Relaxed structures from a DFT study of Pt on Al's site in AlN (P63mc)

They can include metastable forms and reference structures, such as a clean host or a free molecule. Learned potentials proposed many of the starting structures, and made any amorphous part.

A periodic cell (Al149N150Pt, charge -1, net moment 2 μB), relaxed in r2SCAN:
300
Lattice="15.5355 0 0 -7.7677 13.4541 0 0 0 14.9367" pbc="T T T"
Al 3.092 1.792 0.004
Al 6.215 1.794 0.002
Al 9.32 1.794 0.002
Al 12.442 1.792 0.004
Al -1.58 4.535 0.008
Al 1.578 4.535 0.008
Al 4.66 4.483 -0.001
Al 7.767 4.483 0.002
Al 10.874 4.483 -0.001
Al -3.124 7.196 0.006
Al 3.123 7.196 0.006
Al 6.216 7.17 0.003
Al 9.318 7.17 0.003
Al -4.662 9.859 0.005
Al -1.557 9.87 0
Al 1.556 9.87 0
Al 4.661 9.859 0.005
Al 7.767 9.853 0.003
Al -6.217 12.525 0.013
Al 6.216 12.525 0.013
Al -0.001 12.56 0
N 3.109 1.791 1.909
N 6.216 1.794 1.904
N 9.318 1.794 1.904
N 12.426 1.791 1.909
N -1.56 4.499 1.911
N 1.558 4.499 1.911
N 4.659 4.483 1.902
N 7.767 4.483 1.903
N 10.875 4.483 1.902
N -3.115 7.181 1.908
N -0.001 7.181 1.901
N 3.113 7.181 1.908
N 6.215 7.171 1.904
N 9.319 7.171 1.904
N -4.662 9.859 1.907
N -1.556 9.868 1.902
N 1.555 9.868 1.902
N 4.661 9.859 1.907
N 7.767 9.858 1.906
N -6.212 12.538 1.914
N 6.211 12.538 1.914
N -3.109 12.555 1.903
N -0.001 12.558 1.902
N 3.108 12.555 1.903
N -0.001 1.771 2.141
Al 1.563 0.878 2.506
Al 4.659 0.897 2.488
Al 7.767 0.897 2.491
Al 10.875 0.897 2.488
Al 13.972 0.878 2.506
Al -0.001 3.588 2.492
Al 3.099 3.584 2.491
Al 6.212 3.586 2.49
Al 9.322 3.586 2.49
Al 12.435 3.584 2.491
Al -1.555 6.286 2.492
Al 1.554 6.286 2.492
Al 4.66 6.276 2.491
Al 7.767 6.275 2.492
Al 10.874 6.276 2.491
Al -3.108 8.971 2.495
Al -0.001 8.972 2.487
Al 3.107 8.971 2.495
Al 6.214 8.965 2.493
Al 9.32 8.965 2.493
Al -4.66 11.653 2.493
Al -1.555 11.662 2.488
Al 1.554 11.662 2.488
Al 4.658 11.653 2.493
Al 7.767 11.656 2.499
N 1.574 0.881 4.417
N 4.666 0.895 4.391
N 7.767 0.896 4.392
N 10.868 0.895 4.391
N 13.96 0.881 4.417
N -0.001 3.61 4.409
N 3.107 3.587 4.394
N 6.214 3.587 4.391
N 9.32 3.587 4.391
N 12.427 3.587 4.394
N -1.556 6.287 4.394
N 1.555 6.287 4.394
N 4.661 6.278 4.392
N 7.767 6.276 4.393
N 10.873 6.278 4.392
N -3.106 8.97 4.394
N -0.001 8.973 4.389
N 3.105 8.97 4.394
N 6.213 8.965 4.393
N 9.321 8.965 4.393
N -4.656 11.653 4.395
N -1.553 11.66 4.39
N 1.552 11.66 4.39
N 4.655 11.653 4.395
N 7.767 11.654 4.4
Al -0.001 1.792 4.942
Al 3.112 1.791 4.983
Al 6.214 1.793 4.979
Al 9.32 1.793 4.979
Al 12.423 1.791 4.983
Al -1.554 4.49 4.98
Al 1.553 4.49 4.98
Al 4.66 4.483 4.978
Al 7.767 4.483 4.98
Al 10.874 4.483 4.978
Al -3.109 7.177 4.979
Al -0.001 7.179 4.978
Al 3.108 7.177 4.979
Al 6.214 7.173 4.981
Al 9.321 7.173 4.981
Al -4.661 9.863 4.982
Al -1.553 9.868 4.98
Al 1.552 9.868 4.98
Al 4.659 9.863 4.982
Al 7.767 9.862 4.981
Al -6.211 12.55 4.986
Al 6.21 12.55 4.986
Al -3.107 12.556 4.979
Al -0.001 12.557 4.98
Al 3.106 12.556 4.979
N -0.001 1.794 6.862
N 3.112 1.794 6.881
N 6.215 1.793 6.879
N 9.319 1.793 6.879
N 12.422 1.794 6.881
N -1.559 4.49 6.88
N 1.558 4.49 6.88
N 4.664 4.486 6.877
N 7.767 4.484 6.88
N 10.87 4.486 6.877
N -3.111 7.178 6.878
N -0.001 7.18 6.876
N 3.109 7.178 6.878
N 6.214 7.173 6.88
N 9.32 7.173 6.88
N -4.661 9.864 6.881
N -1.554 9.867 6.881
N 1.553 9.867 6.881
N 4.66 9.864 6.881
N 7.767 9.859 6.879
N -6.213 12.55 6.884
N 6.212 12.55 6.884
N -3.106 12.556 6.879
N -0.001 12.557 6.881
N 3.105 12.556 6.879
Al 1.55 0.898 7.455
Al 4.661 0.896 7.47
Al 7.767 0.897 7.471
Al 10.873 0.896 7.47
Al 13.984 0.898 7.455
Al -0.001 3.585 7.453
Al 3.11 3.588 7.463
Al 6.214 3.587 7.469
Al 9.32 3.587 7.469
Al 12.424 3.588 7.463
Al -1.554 6.283 7.464
Al 1.553 6.283 7.464
Al 4.66 6.278 7.469
Al 7.767 6.277 7.47
Al 10.874 6.278 7.469
Al -3.108 8.97 7.47
Al -0.001 8.971 7.472
Al 3.106 8.97 7.47
Al 6.213 8.967 7.47
Al 9.321 8.967 7.47
Al -4.659 11.658 7.469
Al -1.554 11.661 7.472
Al 1.553 11.661 7.472
Al 4.658 11.658 7.469
Al 7.767 11.655 7.466
N 1.552 0.896 9.356
N 4.662 0.895 9.367
N 7.767 0.897 9.37
N 10.872 0.895 9.366
N 13.982 0.897 9.356
N -0.001 3.592 9.355
N 3.113 3.588 9.355
N 6.215 3.587 9.368
N 9.32 3.587 9.368
N 12.421 3.588 9.355
N -1.555 6.288 9.359
N 1.553 6.288 9.359
N 4.66 6.278 9.367
N 7.767 6.277 9.369
N 10.874 6.278 9.367
N -3.108 8.971 9.368
N -0.001 8.972 9.371
N 3.106 8.971 9.368
N 6.213 8.967 9.368
N 9.321 8.967 9.368
N -4.658 11.658 9.365
N -1.554 11.661 9.371
N 1.553 11.661 9.371
N 4.656 11.658 9.365
N 7.767 11.653 9.358
Al -0.001 1.796 9.949
Al -1.561 4.49 9.937
Al 1.56 4.49 9.937
Al -6.217 12.554 9.947
Al 6.216 12.554 9.947
Al 3.105 1.795 9.95
Al 6.212 1.793 9.961
Al 9.322 1.793 9.961
Al 12.429 1.795 9.95
Al 4.66 4.484 9.958
Al 7.767 4.483 9.96
Al 10.874 4.484 9.958
Al -3.108 7.177 9.958
Al -0.001 7.176 9.961
Al 3.107 7.177 9.958
Al 6.213 7.174 9.96
Al 9.321 7.174 9.96
Al -4.662 9.867 9.96
Al -1.555 9.867 9.962
Al 1.554 9.867 9.962
Al 4.661 9.867 9.96
Al 7.767 9.865 9.959
Al -3.11 12.558 9.963
Al -0.001 12.558 9.962
Al 3.109 12.558 9.963
N -0.001 1.805 11.849
N 3.109 1.799 11.841
N 12.425 1.799 11.841
N -1.576 4.501 11.819
N 1.575 4.501 11.819
N -6.219 12.544 11.834
N 6.218 12.544 11.834
N 6.213 1.793 11.859
N 9.321 1.793 11.859
N 4.664 4.486 11.856
N 7.767 4.483 11.859
N 10.87 4.486 11.856
N -3.113 7.181 11.854
N -0.001 7.176 11.861
N 3.112 7.181 11.854
N 6.215 7.173 11.858
N 9.319 7.173 11.858
N -4.664 9.865 11.856
N -1.555 9.868 11.861
N 1.554 9.868 11.861
N 4.662 9.865 11.856
N 7.767 9.859 11.857
N -3.112 12.558 11.862
N -0.001 12.558 11.861
N 3.11 12.558 11.862
Al 1.555 0.886 12.445
Al 13.979 0.886 12.445
Al -0.001 3.632 12.403
Al 3.102 3.588 12.441
Al 6.212 3.587 12.449
Al 9.322 3.587 12.449
Al 12.432 3.588 12.441
Al 4.659 6.278 12.448
Al 7.767 6.276 12.448
Al 10.875 6.278 12.448
Al 6.214 8.967 12.449
Al 9.32 8.967 12.449
Al 7.767 11.658 12.445
Al 4.652 0.901 12.455
Al 7.767 0.898 12.451
Al 10.882 0.901 12.455
Al -1.56 6.281 12.455
Al 1.558 6.281 12.455
Al -3.111 8.972 12.45
Al -0.001 8.97 12.452
Al 3.11 8.972 12.45
Al -4.67 11.66 12.454
Al -1.557 11.663 12.453
Al 1.556 11.663 12.453
Al 4.669 11.661 12.454
N -0.001 3.974 14.22
N 1.703 0.761 14.292
N 13.832 0.762 14.292
N 7.767 0.899 14.35
N 3.111 3.596 14.341
N 6.217 3.589 14.349
N 9.318 3.589 14.349
N 12.423 3.596 14.341
N 4.666 6.28 14.35
N 7.767 6.274 14.349
N 10.868 6.28 14.35
N -3.113 8.979 14.349
N 3.111 8.979 14.349
N 7.767 11.632 14.347
N 4.674 0.903 14.352
N 10.86 0.903 14.352
N -1.589 6.335 14.351
N 1.587 6.335 14.351
N -0.001 8.981 14.35
N 6.214 8.958 14.35
N 9.321 8.958 14.35
N -4.652 11.629 14.351
N 4.651 11.63 14.351
N -1.555 11.664 14.351
N 1.553 11.664 14.351
Pt 0 2.007 14.9
Al -0.001 7.178 14.931
Al -3.118 12.56 14.934
Al 3.117 12.56 14.934
